Relaxed surfaces of La4YbSi3O13 (P63)

Miller indices refer to the conventional cell with roughly a = 9.7 Å, c = 7.2 Å. A slab's termination, or an adsorbate's site, needn't be the most stable one. Unless it was free, the lattice is the bulk crystal's, which may come from another functional.

A (0001) slab (16 La, 52 O, 12 Si and 4 Yb atoms), relaxed in r2SCAN with the first 37 atoms held:
84
Lattice="9.6655 0 0 -4.8328 8.3706 0 0 0 29.9415" pbc="T T F"
O 6.945 0.598 11.993
O 1.878 2.057 11.993
O 5.675 5.716 11.993
O 4.515 1.068 13.065
O 6.483 3.376 13.065
O 3.5 3.926 13.065
Si 5.915 0.254 13.216
La -1.047 2.05 13.206
Si 2.095 3.121 13.216
Si 6.488 4.996 13.216
La 3.581 6.439 13.206
La -2.534 8.252 13.206
O 0.804 4.098 13.295
O -1.686 5.626 13.295
O 0.882 7.018 13.295
O 0 0 13.512
O 6.635 0.862 14.556
O 2.262 2.194 14.556
O 5.602 5.315 14.556
La 4.833 2.79 14.976
Yb 0 5.58 14.966
O -0.842 2.655 15.566
O 2.955 6.314 15.566
O -2.112 7.772 15.566
O 1.332 4.444 16.638
O -1.65 4.995 16.638
O 0.318 7.302 16.638
La 7.367 0.119 16.779
La 1.252 1.932 16.779
Si -1.655 3.375 16.789
Si 2.738 5.25 16.789
La 5.879 6.32 16.779
Si -1.083 8.117 16.789
O 3.95 1.353 16.868
O 6.519 2.745 16.868
O 4.029 4.273 16.868
O 0 0 17.085
Yb 0 5.58 7.932
O -0.817 2.307 8.599
O 3.244 6.51 8.599
O -2.427 7.925 8.599
O 1.46 4.488 9.22
O -1.676 4.862 9.22
O 0.216 7.391 9.22
Si -1.624 3.269 9.64
Si 2.814 5.33 9.64
Si -1.19 8.143 9.64
La 7.428 0.183 9.668
La 1.277 1.847 9.668
La 5.793 6.341 9.668
O 3.769 1.348 9.9
O 6.614 2.59 9.9
O 4.116 4.433 9.9
O 0 0 10.283
O -0.694 3.234 11.015
O 2.378 6.153 11.015
O -1.685 7.354 11.015
Yb 4.833 2.79 11.256
La 0 5.58 11.397
O -0.778 3.038 18.135
O 2.591 6.177 18.135
O -1.812 7.526 18.135
Yb 4.833 2.79 18.48
La 0 5.58 18.731
O 7.029 0.662 19.117
O 1.891 1.953 19.117
O 5.578 5.756 19.117
O 4.555 1.025 20.107
O 6.501 3.433 20.107
O 3.442 3.913 20.107
La -1.036 2.058 20.305
La 3.568 6.445 20.305
La -2.532 8.238 20.305
Si 6.002 0.3 20.352
Si 2.091 3.023 20.352
O 0.736 3.893 20.435
Si 6.405 5.048 20.352
O -1.829 5.787 20.435
O 1.093 7.061 20.435
O 0 0 20.615
O 6.607 1.102 21.649
O 2.483 2.098 21.649
O 5.408 5.171 21.649
La 4.833 2.79 21.863

A (10-10) slab (16 La, 52 O, 12 Si and 4 Yb atoms), relaxed in r2SCAN:
84
Lattice="7.1456 0 0 0 9.6655 0 0 0 32.3812" pbc="T T F"
Si 5.288 6.14 8.054
La 1.757 7.562 8.091
O 1.611 9.589 8.105
O 4.126 7.275 8.322
O 6.679 6.857 8.564
O 5.075 4.81 8.938
O 1.88 3.899 9.444
La 1.904 1.518 9.739
O 4.377 1.458 9.793
La 5.28 8.741 10.007
O 6.854 2.338 10.261
La 0.016 4.743 10.434
O 1.822 6.634 10.512
Yb 3.476 4.911 10.573
O 0.381 8.874 10.828
Si 5.386 2.084 10.894
O 3.061 8.939 10.913
O 5.084 6.625 11.184
Si 1.725 8.072 11.277
O 4.973 3.508 11.586
O 5.45 0.923 12.064
O 1.942 4.148 12.226
O 1.72 1.4 12.305
Si 5.371 6.54 12.782
O 1.695 8.015 12.903
O 6.696 5.614 13.032
Si 1.834 2.804 13.118
Yb 0.002 0.036 13.337
La 3.566 0.044 13.449
O 5.508 8.03 13.428
O 4.173 5.748 13.575
O 3.143 2.613 14.088
O 0.571 2.975 14.15
La 5.362 3.612 14.164
La 1.774 5.885 14.169
O 5.486 0.845 14.848
O 1.621 0.33 15.103
O 3.151 7.903 15.33
O 0.568 7.581 15.595
Si 1.8 8.6 15.932
La 5.352 7.109 16.041
O 5.655 4.801 16.13
La 1.779 2.557 16.34
O 2.082 4.864 16.251
Si 5.372 1.066 16.45
O 4.141 2.085 16.787
O 6.724 1.763 17.051
O 5.194 9.336 17.278
O 1.913 8.821 17.533
La 5.347 3.781 18.212
La 1.79 6.054 18.217
O 4.144 6.691 18.232
O 6.716 7.052 18.293
O 0.6 3.917 18.806
La 7.139 9.621 18.932
O 1.935 1.635 18.954
Yb 3.575 9.63 19.044
O 3.123 4.051 19.35
Si 5.406 6.862 19.263
O 5.268 1.651 19.478
Si 1.798 3.126 19.599
O 5.293 8.266 20.076
O 5.515 5.517 20.155
O 1.877 8.742 20.318
O 1.4 6.158 20.795
Si 5.298 1.593 21.104
O 1.511 3.041 21.197
O 6.634 0.726 21.468
Si 1.813 7.581 21.487
O 3.954 0.792 21.554
Yb 7.049 4.755 21.809
O 5.395 3.031 21.87
La 3.589 4.922 21.947
O 3.281 7.328 22.121
La 1.707 0.924 22.374
La 5.476 8.147 22.643
O 0.804 8.208 22.588
O 5.452 5.767 22.937
O 1.503 4.855 23.444
O 3.106 2.809 23.817
O 0.553 2.39 24.059
O 5.184 0.077 24.277
La 5.329 2.103 24.29
Si 1.715 3.526 24.327

A (0001) slab (16 La, 52 O, 12 Si and 4 Yb atoms), relaxed in r2SCAN with the first 34 atoms held:
84
Lattice="9.6655 0 0 -4.8328 8.3706 0 0 0 29.3413" pbc="T T F"
O 4.515 1.068 12.465
O 6.483 3.376 12.465
O 3.5 3.926 12.465
Si 5.915 0.254 12.616
La -1.047 2.05 12.606
Si 2.095 3.121 12.616
Si 6.488 4.996 12.616
La 3.581 6.439 12.606
La -2.534 8.252 12.606
O 0.804 4.098 12.695
O -1.686 5.626 12.695
O 0.882 7.018 12.695
O 0 0 12.912
O 6.635 0.862 13.955
O 2.262 2.194 13.955
O 5.602 5.315 13.955
La 4.833 2.79 14.376
Yb 0 5.58 14.365
O -0.842 2.655 14.966
O 2.955 6.314 14.966
O -2.112 7.772 14.966
O 1.332 4.444 16.038
O -1.65 4.995 16.038
O 0.318 7.302 16.038
La 7.367 0.119 16.178
La 1.252 1.932 16.178
Si -1.655 3.375 16.189
Si 2.738 5.25 16.189
La 5.879 6.32 16.178
Si -1.083 8.117 16.189
O 3.95 1.353 16.267
O 6.519 2.745 16.267
O 4.029 4.273 16.267
O 0 0 16.485
O -0.982 2.24 8.104
O 3.384 6.4 8.104
O -2.402 8.101 8.104
La 7.441 0.093 9.045
La 1.193 1.88 9.045
O 1.59 4.331 8.958
O -1.877 4.828 8.958
La 5.864 6.397 9.045
O 0.286 7.582 8.958
Si -1.721 3.229 9.165
Si 2.897 5.266 9.165
Si -1.176 8.246 9.165
O 3.7 1.464 9.479
O 6.547 2.472 9.479
O 4.251 4.434 9.479
O 0 0 9.753
O -0.72 3.145 10.502
La 0 5.58 10.494
O 2.469 6.175 10.502
O -1.749 7.422 10.502
Yb 4.833 2.79 10.655
O 7.027 0.554 11.488
O 1.799 2.008 11.488
O 5.672 5.808 11.488
O -0.796 3.095 17.576
O 2.55 6.134 17.576
O -1.755 7.512 17.576
Yb 4.833 2.79 17.835
La 0 5.58 17.906
O 7.063 0.494 18.627
O 1.729 2.006 18.627
O 5.706 5.87 18.627
O 4.554 1.053 19.483
O 6.476 3.417 19.483
O 3.468 3.9 19.483
La -1.047 2.018 19.698
La 3.608 6.455 19.698
La -2.561 8.268 19.698
Si 5.955 0.281 19.817
Si 2.098 3.073 19.817
Si 6.445 5.017 19.817
O 0.789 4.039 19.988
O -1.729 5.668 19.988
O 0.941 7.034 19.988
O 0 0 20.077
O 6.558 1.102 21.094
O 2.508 2.14 21.094
O 5.432 5.129 21.094
La 4.833 2.79 21.31
Yb 0 5.58 21.515

A (11-20) slab (24 La, 78 O, 18 Si and 6 Yb atoms), relaxed in r2SCAN:
126
Lattice="7.1456 0 0 0 16.7412 0 0 0 30.1383" pbc="T T F"
O 6.275 8.593 8.143
La 0.006 10.686 8.055
Yb 0.005 6.347 8.26
O 5.273 16.484 8.286
O 3.146 2.708 8.687
O 1.239 12.655 8.65
O 0.592 2.141 8.826
La 5.296 1.872 8.944
Si 1.973 8.115 9.004
O 1.907 9.743 8.991
O 5.304 12.072 8.98
O 1.336 4.784 9.111
Si 1.74 3.223 9.312
La 5.243 14.595 9.261
O 5.554 5.713 9.548
O 3.217 7.635 9.923
Si 1.553 13.641 9.864
O 2.917 14.574 9.856
O 0.707 7.549 10.012
O 0.362 14.776 10.046
La 1.637 0.201 10.141
La 5.403 8.261 10.366
O 6.728 10.525 10.48
Si 5.391 11.493 10.496
O 3.931 0.762 10.868
O 6.614 0.817 11.008
O 1.823 2.923 10.975
O 5.273 3.356 10.98
Si 5.431 4.978 10.974
O 4.249 10.452 11.005
O 1.624 12.862 11.329
La 1.878 10.302 11.429
La 1.879 6.216 11.585
O 5.461 12.709 11.576
Si 5.24 0.293 11.722
O 4.179 5.59 11.836
O 6.749 5.263 11.918
O 5.278 15.423 11.873
O 1.629 15.718 12.315
Yb 3.544 2.789 12.51
Yb 7.09 14.056 12.555
La 7.14 2.809 12.654
O 2.106 8.328 12.66
La 3.478 13.93 12.656
O 5.69 8.332 12.754
O 5.179 1.126 13.113
O 1.93 1.367 13.515
O 1.947 4.175 13.539
O 3.127 11.476 13.48
O 0.578 10.968 13.567
La 5.344 10.364 13.697
Si 1.799 16.509 13.73
O 5.177 3.858 13.943
La 5.399 6.361 13.904
O 1.545 13.398 14.231
Si 1.762 11.785 14.342
O 5.448 13.84 14.26
O 0.634 6.296 14.422
O 3.118 15.853 14.439
O 0.543 16.144 14.712
Si 1.831 5.241 14.758
O 3.184 6.143 14.912
La 1.757 8.476 14.883
O 6.757 2.228 15.226
La 5.33 16.636 15.255
Si 5.404 3.129 15.381
O 4.116 8.968 15.426
O 4.207 2.074 15.717
O 6.691 9.259 15.699
Si 5.335 13.327 15.796
O 1.875 11.272 15.879
O 5.118 11.714 15.907
La 1.826 2.009 16.235
O 1.604 4.513 16.196
Si 5.372 8.603 16.408
La 1.771 14.747 16.441
O 5.52 4.195 16.6
O 5.503 7.003 16.623
O 4.15 14.144 16.571
O 6.7 13.636 16.659
O 1.606 7.244 17.026
O 2.118 0.038 17.384
O 5.679 0.043 17.479
La 3.567 5.562 17.485
La 7.05 11.182 17.482
Yb 7.117 5.581 17.628
Yb 3.517 11.056 17.583
O 5.202 9.394 17.824
O 3.176 3.107 18.22
O 0.607 2.781 18.302
O 1.705 9.689 18.265
Si 1.667 8.077 18.417
La 5.451 2.155 18.554
O 1.889 12.403 18.563
La 5.45 14.809 18.709
O 5.197 12.25 18.809
O 3.041 7.554 19.131
O 0.677 14.659 19.134
Si 1.858 3.393 19.164
O 1.7 5.015 19.158
O 5.396 5.448 19.164
O 0.358 7.608 19.27
Si 1.818 13.619 19.643
O 3.155 14.587 19.659
La 1.83 0.109 19.773
La 5.209 8.17 19.997
O 4.28 0.821 20.126
O 3.934 10.336 20.093
O 6.79 0.736 20.215
O 6.49 10.538 20.283
Si 5.126 11.47 20.275
O 1.981 2.658 20.591
Si 5.313 5.148 20.826
La 1.67 10.517 20.877
O 4.909 3.586 21.027
Si 5.546 0.255 21.135
O 5.48 15.369 21.147
La 1.723 6.499 21.195
O 1.731 13.04 21.158
O 4.165 6.23 21.312
O 6.719 5.662 21.451
O 4.812 12.457 21.488
Yb 3.578 2.024 21.878
O 1.7 8.628 21.852
O 2.702 16.519 21.995
La 3.579 14.425 22.084

A (10-11) slab (16 La, 52 O, 12 Si and 4 Yb atoms), relaxed in r2SCAN with the first 37 atoms held:
84
Lattice="9.6655 0 0 4.8328 11.0057 0 0 0 27.4682" pbc="T T F"
O 3.183 0.807 11.821
Si 7.57 1.1 11.77
La 4.833 9.057 11.988
O 11.927 8.331 12.056
O 6.165 0.389 12.178
O 7.404 2.674 12.187
Si 5.915 5.986 12.296
O 8.862 0.408 12.464
La 11.964 5.696 12.53
O 8.823 9.338 12.525
O 9.666 5.985 12.687
La 4.833 2.494 12.894
O 6.635 7.318 12.92
Si 8.01 10.679 12.988
O 10.508 2.979 13.255
O 5.715 4.815 13.399
O 6.519 10.251 13.456
La 8.413 4.317 13.708
La 10.918 9.575 13.917
O 4.064 0.3 14.214
O 3.147 3.756 14.303
O 13.616 9.192 14.36
O 12.386 6.863 14.637
Yb 9.666 0.365 14.698
Si 1.655 3.226 14.652
La 7.367 8.196 15.094
O 8.333 2.315 15.232
O 5.636 2.594 15.295
Si 3.75 7.919 15.344
O 9.666 8.305 15.404
O 10.434 4.339 15.464
O 6.711 0.197 15.63
O 1.65 1.896 15.589
Yb 4.833 4.806 15.603
O 7.787 5.754 15.584
O 5.151 7.202 15.757
Si 6.928 1.8 15.87
O 5.463 9.111 7.991
La 13.22 10.357 8.642
O 4.633 4.545 9.034
O 7.993 9.923 9.043
Si 6.477 9.504 9.212
O 2.949 2.244 9.251
Yb 4.961 6.713 9.329
O 11.09 9.693 9.735
La 7.332 3.527 9.782
O 13.159 8.305 9.784
Si 3.944 3.35 9.876
O 5.519 10.615 10.042
Yb 4.58 0.254 10.065
O 7.847 1.111 10.134
O 9.438 3.624 10.098
O 10.767 7.009 10.192
O 6.454 8.185 10.227
O 5.238 2.461 10.435
Si 11.639 8.327 10.427
La 1.159 2.066 10.851
O 6.93 5.491 11.104
La 8.628 7.355 11.154
O 3.189 3.821 11.288
O 4.512 6.509 11.657
La 10.678 6.434 16.496
O 6.677 9.991 16.507
La 3.584 0.833 16.673
O 12.616 8.364 16.737
O 9.25 0.252 16.978
O 3.263 5.656 17.221
Si 7.574 5.664 17.202
O 7.275 2.046 17.48
La 9.803 2.758 17.479
O 3.837 3.106 17.542
O 6.196 4.849 17.542
O 7.259 7.199 17.666
Si 5.721 10.554 17.724
O 8.912 5.042 17.815
La 12.088 10.472 17.864
O 5.246 0.601 18.326
O 1.698 0.823 18.308
Si 3.143 4.414 18.306
La 5.02 7.094 18.26
O 11.276 4.151 18.593
O 5.033 9.42 18.665
La 5.664 2.86 18.945
O 4.196 4.793 19.488
